Relaxed surfaces of ZnAl2SSe3 (R-3m)

Miller indices refer to the conventional cell with roughly a = 7.4 Å, c = 18.0 Å. A slab's termination, or an adsorbate's site, needn't be the most stable one. Unless it was free, the lattice is the bulk crystal's, which may come from another functional.

A (0001) slab (24 Al, 12 S, 36 Se and 12 Zn atoms), relaxed in r2SCAN+rVV10 with the first 34 atoms held:
84
Lattice="7.3609 0 0 0 12.7494 0 0 0 31.9687" pbc="T T F"
Al 1.84 1.062 12.98
Al 5.521 1.062 12.98
Al 3.68 4.25 12.98
Al 1.84 7.437 12.98
Al 5.521 7.437 12.98
Al 0 10.625 12.98
S 3.68 2.125 14.214
S 0 8.5 14.214
Se 0 2.006 14.455
Se 1.943 5.372 14.455
Se 5.417 5.372 14.455
Se 3.68 8.38 14.455
Se 1.737 11.747 14.455
Se 5.624 11.747 14.455
Zn 0 4.25 15.421
Zn 3.68 10.625 15.421
Al 0 0 15.984
Al 3.68 6.375 15.984
Zn 3.68 2.125 16.547
Zn 0 8.5 16.547
Se 1.737 1.003 17.514
Se 5.624 1.003 17.514
Se 3.68 4.369 17.514
Se 1.943 7.378 17.514
Se 5.417 7.378 17.514
Se 0 10.744 17.514
S 0 4.25 17.755
S 3.68 10.625 17.755
Al 0 2.125 18.989
Al 1.84 5.312 18.989
Al 5.521 5.312 18.989
Al 3.68 8.5 18.989
Al 1.84 11.687 18.989
Al 5.521 11.687 18.989
Se 1.549 0.956 8.039
Se 1.837 7.343 8.109
Se 5.319 7.274 8.094
Se 7.233 10.643 8.153
Se 3.543 4.053 8.31
Se 5.246 1.012 8.362
S 0.157 4.239 8.622
S 3.61 10.615 8.628
Al 5.591 3.211 8.966
Al 7.265 6.407 9.032
Al 5.459 9.414 9.038
Al 1.712 9.494 9.041
Zn 7.25 0.095 9.422
Al 3.132 1.775 9.433
Zn 3.56 6.154 9.431
Zn 0.179 4.194 11.021
Zn 3.664 10.77 11.001
Se 3.658 0.259 11.508
Se 2.1 3.034 11.494
Se 5.492 3.162 11.54
Se 7.356 6.52 11.499
Se 1.718 9.5 11.513
Se 5.603 9.479 11.51
S 3.662 6.371 11.757
S 7.339 12.733 11.77
S 7.339 0.017 20.199
S 3.662 6.379 20.212
Se 5.492 9.587 20.429
Se 1.718 3.249 20.456
Se 5.603 3.27 20.458
Se 7.356 6.229 20.469
Se 2.1 9.715 20.475
Se 3.658 12.49 20.461
Zn 0.179 8.556 20.948
Zn 3.664 1.979 20.968
Zn 3.56 6.596 22.538
Al 3.132 10.974 22.535
Zn 7.25 12.655 22.547
Al 1.712 3.256 22.928
Al 5.459 3.336 22.931
Al 7.265 6.342 22.937
Al 5.591 9.539 23.003
S 3.61 2.134 23.34
S 0.157 8.51 23.347
Se 5.246 11.738 23.606
Se 3.543 8.697 23.659
Se 7.233 2.106 23.816
Se 1.837 5.407 23.859
Se 5.319 5.476 23.875
Se 1.549 11.794 23.93

A (0001) slab (16 Al, 8 S, 24 Se and 8 Zn atoms), relaxed in r2SCAN+rVV10:
56
Lattice="7.3609 0 0 0 12.7494 0 0 0 25.9592" pbc="T T F"
Al 0 12.697 7.601
Zn 3.68 2.373 8.145
Se 3.68 4.589 8.184
Se 2.061 7.407 8.301
Se 5.3 7.407 8.301
Se 1.805 1.007 8.515
Se 5.556 1.007 8.515
Se 0 10.628 8.522
S 0 4.244 8.721
Zn 0 8.152 8.759
S 3.68 10.657 8.831
Al 1.849 5.374 9.765
Al 5.512 5.374 9.765
Al 3.68 8.476 9.866
Al 0 2.299 10.05
Al 1.927 11.578 10.11
Al 5.434 11.578 10.11
S 0 0.004 11.147
S 3.68 6.364 11.105
Se 1.802 3.291 11.421
Se 5.559 3.291 11.421
Se 0 6.31 11.374
Se 1.94 9.55 11.523
Se 5.421 9.55 11.523
Se 3.68 12.651 11.56
Zn 3.68 2.159 12.493
Zn 0 8.457 12.559
Al 0 4.323 12.89
Al 3.68 10.551 13.069
Zn 3.68 6.417 13.4
Zn 0 12.716 13.466
Se 0 2.224 14.399
Se 1.74 5.325 14.436
Se 5.62 5.325 14.436
Se 1.878 11.583 14.538
Se 5.483 11.583 14.538
Se 3.68 8.565 14.585
S 3.68 2.121 14.812
S 0 8.511 14.854
Al 1.754 3.297 15.849
Al 5.607 3.297 15.849
Al 3.68 12.575 15.909
Al 0 6.398 16.093
Al 1.832 9.5 16.195
Al 5.529 9.5 16.195
S 0 4.218 17.128
Zn 3.68 6.722 17.2
S 3.68 10.631 17.238
Se 1.876 1.118 17.444
Se 5.485 1.118 17.444
Se 3.68 4.246 17.437
Se 1.62 7.468 17.658
Se 5.741 7.468 17.658
Se 0 10.285 17.775
Zn 0 12.502 17.814
Al 3.68 2.177 18.358

A (0001) slab (24 Al, 12 S, 36 Se and 12 Zn atoms), relaxed in r2SCAN+rVV10 with the first 34 atoms held:
84
Lattice="7.3609 0 0 0 12.7494 0 0 0 31.9687" pbc="T T F"
Zn 3.68 2.125 12.417
Zn 0 8.5 12.417
Al 0 4.25 12.98
Al 3.68 10.625 12.98
Zn 0 0 13.542
Zn 3.68 6.375 13.542
Se 0 2.244 14.509
Se 1.737 5.253 14.509
Se 5.624 5.253 14.509
Se 3.68 8.619 14.509
Se 1.943 11.627 14.509
Se 5.417 11.627 14.509
S 3.68 2.125 14.75
S 0 8.5 14.75
Al 3.68 0 15.984
Al 1.84 3.187 15.984
Al 5.521 3.187 15.984
Al 0 6.375 15.984
Al 1.84 9.562 15.984
Al 5.521 9.562 15.984
S 0 4.25 17.218
S 3.68 10.625 17.218
Se 1.943 1.122 17.459
Se 5.417 1.122 17.459
Se 3.68 4.131 17.459
Se 1.737 7.497 17.459
Se 5.624 7.497 17.459
Se 0 10.505 17.459
Zn 0 0 18.426
Zn 3.68 6.375 18.426
Al 3.68 2.125 18.989
Al 0 8.5 18.989
Zn 0 4.25 19.552
Zn 3.68 10.625 19.552
Al 0 12.706 7.57
Zn 3.68 2.375 8.164
Se 3.68 4.587 8.253
Se 2.056 7.383 8.337
Se 5.304 7.383 8.337
Se 1.796 1.014 8.496
Se 5.565 1.014 8.496
Se 0 10.628 8.47
S 0 4.241 8.747
Zn 0 8.141 8.795
S 3.68 10.648 8.785
Al 1.843 5.366 9.829
Al 5.518 5.366 9.829
Al 3.68 8.463 9.868
Al 1.916 11.59 10.043
Al 5.445 11.59 10.043
Al 0 2.296 10.065
S 0 0.003 11.163
S 3.68 6.365 11.191
Se 1.788 3.279 11.447
Se 5.573 3.279 11.447
Se 0 6.273 11.425
Se 1.946 9.578 11.47
Se 5.415 9.578 11.47
Se 3.68 12.663 11.47
Se 3.68 0.086 20.498
Se 1.946 3.172 20.499
Se 5.415 3.172 20.499
Se 0 6.477 20.544
Se 1.788 9.47 20.521
Se 5.573 9.47 20.521
S 3.68 6.385 20.777
S 0 12.746 20.805
Al 1.916 1.16 21.926
Al 5.445 1.16 21.926
Al 0 10.453 21.904
Al 3.68 4.286 22.101
Al 1.843 7.384 22.14
Al 5.518 7.384 22.14
S 3.68 2.101 23.184
Zn 0 4.608 23.174
S 0 8.509 23.222
Se 0 2.122 23.498
Se 1.796 11.735 23.472
Se 5.565 11.735 23.472
Se 2.056 5.366 23.631
Se 5.304 5.366 23.631
Se 3.68 8.163 23.716
Zn 3.68 10.375 23.805
Al 0 0.044 24.399
